Relaxed structures: Fm-3m KI(110) on Pm-3m BaSnO3(100)

3 cells of KI(110) on 6 of BaSnO3(100), with [1-1-2] along [010]; the film is strained by +1.8% and −4.0% in the plane and +0.5% along its normal. The learned potential PET-MAD placed the film on the substrate, for up to three pairs of terminations. DFT then relaxed up to 6 Å on each side of the interface, with the rest of the substrate held and the rest of the film rigid, and the same atoms of each slab alone.

The interface (30 Ba, 24 I, 24 K, 90 O and 30 Sn atoms), relaxed in r2SCAN+rVV10:
198
Lattice="8.2465 0 0 0 12.3698 0 0 0 51.84" pbc="T T F"
O 2.059 2.06 6.602
O 6.182 2.06 6.602
O 2.059 6.183 6.602
O 6.182 6.183 6.602
O 2.059 10.307 6.602
O 6.182 10.307 6.602
Ba 0.001 -0.001 6.726
Ba 4.125 -0.001 6.726
Ba 0.001 4.122 6.726
Ba 4.125 4.122 6.726
Ba 0.001 8.245 6.726
Ba 4.125 8.245 6.726
Sn 2.061 2.059 8.641
Sn 6.184 2.059 8.641
Sn 2.061 6.183 8.641
Sn 6.184 6.183 8.641
Sn 2.061 10.306 8.641
Sn 6.184 10.306 8.641
O 0 2.06 8.662
O 4.123 2.06 8.662
O 2.062 4.122 8.662
O 6.185 4.122 8.662
O 0 6.183 8.662
O 4.123 6.183 8.662
O 2.062 8.245 8.662
O 6.185 8.245 8.662
O 0 10.306 8.662
O 4.123 10.306 8.662
O 2.062 12.368 8.662
O 6.185 12.368 8.662
O 2.061 2.062 10.711
O 6.184 2.062 10.711
Ba 4.121 4.12 10.74
Ba 8.244 4.12 10.74
O 2.061 6.185 10.711
O 6.184 6.185 10.711
Ba 4.121 8.244 10.74
Ba 8.244 8.244 10.74
O 2.061 10.309 10.711
O 6.184 10.309 10.711
Ba 4.121 12.367 10.74
Ba 8.244 12.367 10.74
O 2.062 0 12.775
O 6.185 0 12.775
O 0 2.062 12.775
Sn 2.062 2.062 12.775
O 4.123 2.062 12.775
Sn 6.185 2.062 12.775
O 2.062 4.123 12.775
O 6.185 4.123 12.775
O 0 6.185 12.775
Sn 2.062 6.185 12.775
O 4.123 6.185 12.775
Sn 6.185 6.185 12.775
O 2.062 8.246 12.775
O 6.185 8.246 12.775
O 0 10.308 12.775
Sn 2.062 10.308 12.775
O 4.123 10.308 12.775
Sn 6.185 10.308 12.775
Ba 0 0 14.836
Ba 4.123 0 14.836
O 2.062 2.062 14.836
O 6.185 2.062 14.836
Ba 0 4.123 14.836
Ba 4.123 4.123 14.836
O 2.062 6.185 14.836
O 6.185 6.185 14.836
Ba 0 8.246 14.836
Ba 4.123 8.246 14.836
O 2.062 10.308 14.836
O 6.185 10.308 14.836
O 2.062 0 16.898
O 6.185 0 16.898
O 0 2.062 16.898
Sn 2.062 2.062 16.898
O 4.123 2.062 16.898
Sn 6.185 2.062 16.898
O 2.062 4.123 16.898
O 6.185 4.123 16.898
O 0 6.185 16.898
Sn 2.062 6.185 16.898
O 4.123 6.185 16.898
Sn 6.185 6.185 16.898
O 2.062 8.246 16.898
O 6.185 8.246 16.898
O 0 10.308 16.898
Sn 2.062 10.308 16.898
O 4.123 10.308 16.898
Sn 6.185 10.308 16.898
Ba 0 0 18.959
Ba 4.123 0 18.959
O 2.062 2.062 18.959
O 6.185 2.062 18.959
Ba 0 4.123 18.959
Ba 4.123 4.123 18.959
O 2.062 6.185 18.959
O 6.185 6.185 18.959
Ba 0 8.246 18.959
Ba 4.123 8.246 18.959
O 2.062 10.308 18.959
O 6.185 10.308 18.959
O 2.08 0.001 21.012
O 6.171 0.001 21.041
O 8.244 2.045 21.027
Sn 2.061 2.061 21.002
O 4.129 2.083 21.02
Sn 6.188 2.065 21.031
O 2.039 4.12 21.021
O 6.204 4.126 21.03
Sn 2.059 6.176 21.025
O 4.114 6.167 20.99
Sn 6.177 6.187 21.002
O 2.07 8.245 21.042
O 6.173 8.244 20.994
O 0.008 10.313 20.955
Sn 2.059 10.313 21.025
Sn 6.195 10.304 21.005
O 8.243 6.196 21.052
O 4.125 10.304 21.079
O 2.065 2.045 23.045
O 6.351 10.262 23.042
Ba 0.009 0.003 23.114
Ba 4.132 0.028 23.102
O 6.192 2.084 23.126
Ba 4.118 4.121 23.104
Ba 8.237 4.119 23.133
O 2.097 6.168 23.107
O 6.101 6.215 23.05
Ba 0.023 8.242 23.085
Ba 4.09 8.222 23.093
O 1.946 10.325 23.107
O 4.167 10.297 24.817
Sn 2.071 2.061 25.048
O 8.186 6.231 25.009
Sn 6.179 10.321 25.033
O 4.105 2.12 25.148
O 2.095 4.107 25.085
Sn 6.156 6.194 25.051
O 1.977 8.237 25.091
Sn 2.128 10.295 25.149
O 6.201 12.353 25.079
O 2.054 0.009 25.153
O 0.035 2.008 25.157
Sn 6.195 2.054 25.19
O 6.144 4.146 25.165
Sn 2.021 6.184 25.167
O 4.119 6.159 25.224
O 6.221 8.259 25.23
O 8.23 10.351 25.39
K 4.104 4.197 27.163
K 8.059 8.395 27.174
K 0.372 12.317 27.336
I 2.966 10.168 27.937
I 6.168 1.911 28.109
I 1.39 5.73 28.06
I 2.159 1.812 30.059
I 5.116 5.986 30.166
I 7.614 10.1 30.186
K 7.771 3.906 30.342
K 4.814 12.083 30.284
K 2.309 7.969 30.427
I 6.336 1.825 32.71
K 3.587 3.886 32.71
I 0.838 5.948 32.71
K 6.336 8.009 32.71
I 3.587 10.071 32.71
K 0.838 12.133 32.71
I 2.213 1.825 35.202
K 7.71 3.886 35.202
I 4.962 5.948 35.202
K 2.213 8.009 35.202
I 7.71 10.071 35.202
K 4.962 12.133 35.202
I 6.336 1.825 37.694
K 3.587 3.886 37.694
I 0.838 5.948 37.694
K 6.336 8.009 37.694
I 3.587 10.071 37.694
K 0.838 12.133 37.694
I 2.213 1.825 40.186
K 7.71 3.886 40.186
I 4.962 5.948 40.186
K 2.213 8.009 40.186
I 7.71 10.071 40.186
K 4.962 12.133 40.186
I 6.345 1.82 42.67
K 3.598 3.885 42.716
I 0.847 5.943 42.67
K 6.347 8.009 42.716
I 3.596 10.066 42.67
K 0.85 12.132 42.716
K 7.724 3.879 45.042
K 2.226 8.002 45.042
K 4.975 12.126 45.042
I 2.226 1.821 45.163
I 4.975 5.944 45.163
I 7.724 10.067 45.163

The strained slab of Fm-3m KI(110) alone (24 I and 24 K atoms), relaxed in r2SCAN+rVV10:
48
Lattice="8.2465 0 0 0 12.3698 0 0 0 30.72" pbc="T T F"
I 3.591 10.042 6.646
I 6.34 1.79 6.651
I 0.84 5.915 6.653
K 3.593 3.854 6.761
K 6.338 7.977 6.77
K 0.838 12.095 6.764
I 2.212 1.795 9.139
K 7.708 3.852 9.098
I 4.957 5.916 9.146
K 2.211 7.982 9.087
I 7.705 10.042 9.143
K 4.958 12.1 9.092
I 6.331 1.795 11.622
K 3.582 3.857 11.622
I 0.833 5.918 11.622
K 6.331 7.98 11.622
I 3.582 10.041 11.622
K 0.833 12.103 11.622
I 2.207 1.795 14.114
K 7.705 3.857 14.114
I 4.956 5.918 14.114
K 2.207 7.98 14.114
I 7.705 10.041 14.114
K 4.956 12.103 14.114
I 6.331 1.795 16.606
K 3.582 3.857 16.606
I 0.833 5.918 16.606
K 6.331 7.98 16.606
I 3.582 10.041 16.606
K 0.833 12.103 16.606
I 2.207 1.795 19.098
K 7.705 3.857 19.098
I 4.956 5.918 19.098
K 2.207 7.98 19.098
I 7.705 10.041 19.098
K 4.956 12.103 19.098
I 6.34 1.79 21.582
K 3.593 3.856 21.628
I 0.842 5.913 21.582
K 6.342 7.979 21.628
I 3.591 10.037 21.582
K 0.844 12.102 21.628
K 7.718 3.849 23.954
K 2.22 7.973 23.954
K 4.969 12.096 23.954
I 2.22 1.791 24.075
I 4.969 5.914 24.075
I 7.718 10.037 24.075

The interface (30 Ba, 24 I, 24 K, 90 O and 30 Sn atoms), relaxed in r2SCAN+rVV10:
198
Lattice="8.2465 0 0 0 12.3698 0 0 0 53.76" pbc="T T F"
Sn 2.06 2.06 7.446
O 4.122 2.059 7.428
Sn 6.183 2.06 7.446
O 8.245 2.059 7.428
O 2.064 4.122 7.428
O 6.187 4.122 7.428
Sn 2.06 6.184 7.446
O 4.122 6.182 7.428
Sn 6.183 6.184 7.446
O 8.245 6.182 7.428
O 2.064 8.245 7.428
O 6.187 8.245 7.428
Sn 2.06 10.307 7.446
O 4.122 10.306 7.428
Sn 6.183 10.307 7.446
O 8.245 10.306 7.428
O 2.064 12.368 7.428
O 6.187 12.368 7.428
Ba 4.122 4.12 9.419
Ba 8.245 4.12 9.419
Ba 4.122 8.243 9.419
Ba 8.245 8.243 9.419
Ba 4.122 12.366 9.419
Ba 8.245 12.366 9.419
O 2.062 2.061 9.472
O 6.185 2.061 9.472
O 2.062 6.184 9.472
O 6.185 6.184 9.472
O 2.062 10.307 9.472
O 6.185 10.307 9.472
O 0.001 2.061 11.528
Sn 2.062 2.06 11.534
O 4.124 2.061 11.528
Sn 6.186 2.06 11.534
O 2.064 4.122 11.529
O 6.187 4.122 11.529
O 0.001 6.185 11.528
Sn 2.062 6.183 11.534
O 4.124 6.185 11.528
Sn 6.186 6.183 11.534
O 2.064 8.245 11.529
O 6.187 8.245 11.529
O 0.001 10.308 11.528
Sn 2.062 10.306 11.534
O 4.124 10.308 11.528
Sn 6.186 10.306 11.534
O 2.064 12.368 11.529
O 6.187 12.368 11.529
Ba 0 0 13.589
Ba 4.123 0 13.589
O 2.062 2.062 13.589
O 6.185 2.062 13.589
Ba 0 4.123 13.589
Ba 4.123 4.123 13.589
O 2.062 6.185 13.589
O 6.185 6.185 13.589
Ba 0 8.246 13.589
Ba 4.123 8.246 13.589
O 2.062 10.308 13.589
O 6.185 10.308 13.589
O 2.062 0 15.65
O 6.185 0 15.65
O 0 2.062 15.65
Sn 2.062 2.062 15.65
O 4.123 2.062 15.65
Sn 6.185 2.062 15.65
O 2.062 4.123 15.65
O 6.185 4.123 15.65
O 0 6.185 15.65
Sn 2.062 6.185 15.65
O 4.123 6.185 15.65
Sn 6.185 6.185 15.65
O 2.062 8.246 15.65
O 6.185 8.246 15.65
O 0 10.308 15.65
Sn 2.062 10.308 15.65
O 4.123 10.308 15.65
Sn 6.185 10.308 15.65
Ba 0 0 17.712
Ba 4.123 0 17.712
O 2.062 2.062 17.712
O 6.185 2.062 17.712
Ba 0 4.123 17.712
Ba 4.123 4.123 17.712
O 2.062 6.185 17.712
O 6.185 6.185 17.712
Ba 0 8.246 17.712
Ba 4.123 8.246 17.712
O 2.062 10.308 17.712
O 6.185 10.308 17.712
O 2.062 0 19.774
O 6.185 0 19.774
O 0 2.062 19.774
Sn 2.062 2.062 19.774
O 4.123 2.062 19.774
Sn 6.185 2.062 19.774
O 2.062 4.123 19.774
O 6.185 4.123 19.774
O 0 6.185 19.774
Sn 2.062 6.185 19.774
O 4.123 6.185 19.774
Sn 6.185 6.185 19.774
O 2.062 8.246 19.774
O 6.185 8.246 19.774
O 0 10.308 19.774
Sn 2.062 10.308 19.774
O 4.123 10.308 19.774
Sn 6.185 10.308 19.774
Ba 4.133 0.003 21.813
O 6.164 2.05 21.838
O 2.09 2.07 21.832
Ba 4.127 4.12 21.812
Ba 8.246 4.122 21.803
O 2.063 6.186 21.828
O 6.183 6.185 21.834
Ba 4.123 8.248 21.803
Ba 8.243 8.251 21.812
O 2.031 10.3 21.832
O 6.207 10.321 21.838
Ba 8.237 12.367 21.813
O 8.245 2.067 23.827
O 4.123 10.305 23.821
O 2.06 0 23.867
O 6.184 0.001 23.909
Sn 6.201 2.048 23.934
Sn 2.056 2.075 23.893
O 4.137 2.055 23.933
O 2.059 4.139 23.869
O 6.188 4.109 23.878
O 0.008 6.177 23.872
Sn 2.061 6.186 23.913
O 4.114 6.194 23.878
Sn 6.185 6.185 23.894
O 2.063 8.233 23.87
O 6.18 8.262 23.878
Sn 2.066 10.296 23.894
Sn 6.167 10.324 23.933
O 8.232 10.316 23.937
Ba 4.034 0.033 25.82
Ba 4.147 4.115 25.82
Ba 8.234 4.149 25.769
Ba 4.139 8.224 25.771
Ba 8.216 8.258 25.82
Ba 0.087 12.338 25.823
O 1.999 2.082 25.907
O 6.189 6.185 25.902
O 2.129 10.289 25.909
O 6.301 2.057 26.007
O 2.055 6.186 25.998
O 6.06 10.316 26.002
K 7.222 2.035 28.745
K 2.026 6.196 28.748
K 5.045 10.344 28.779
I 2.03 0.013 29
I 4.727 4.211 29.24
I 7.563 8.185 29.232
I 0.59 4.095 31.244
I 6.142 0.015 31.345
I 3.443 8.296 31.257
K 3.328 2.051 31.432
K 0.708 10.351 31.428
K 6.146 6.199 31.53
I 2.017 0.016 33.886
K 7.515 2.078 33.886
I 4.766 4.139 33.886
K 2.017 6.201 33.886
I 7.515 8.262 33.886
K 4.766 10.324 33.886
I 6.14 0.016 36.378
K 3.392 2.078 36.378
I 0.643 4.139 36.378
K 6.14 6.201 36.378
I 3.392 8.262 36.378
K 0.643 10.324 36.378
I 2.017 0.016 38.87
K 7.515 2.078 38.87
I 4.766 4.139 38.87
K 2.017 6.201 38.87
I 7.515 8.262 38.87
K 4.766 10.324 38.87
I 6.14 0.016 41.362
K 3.392 2.078 41.362
I 0.643 4.139 41.362
K 6.14 6.201 41.362
I 3.392 8.262 41.362
K 0.643 10.324 41.362
I 2.026 0.011 43.846
I 4.775 4.135 43.846
I 7.524 8.258 43.846
K 7.526 2.077 43.891
K 2.028 6.2 43.891
K 4.777 10.323 43.891
K 3.405 2.071 46.217
K 6.153 6.194 46.217
K 0.656 10.317 46.217
I 6.153 0.012 46.338
I 0.656 4.135 46.338
I 3.405 8.258 46.338
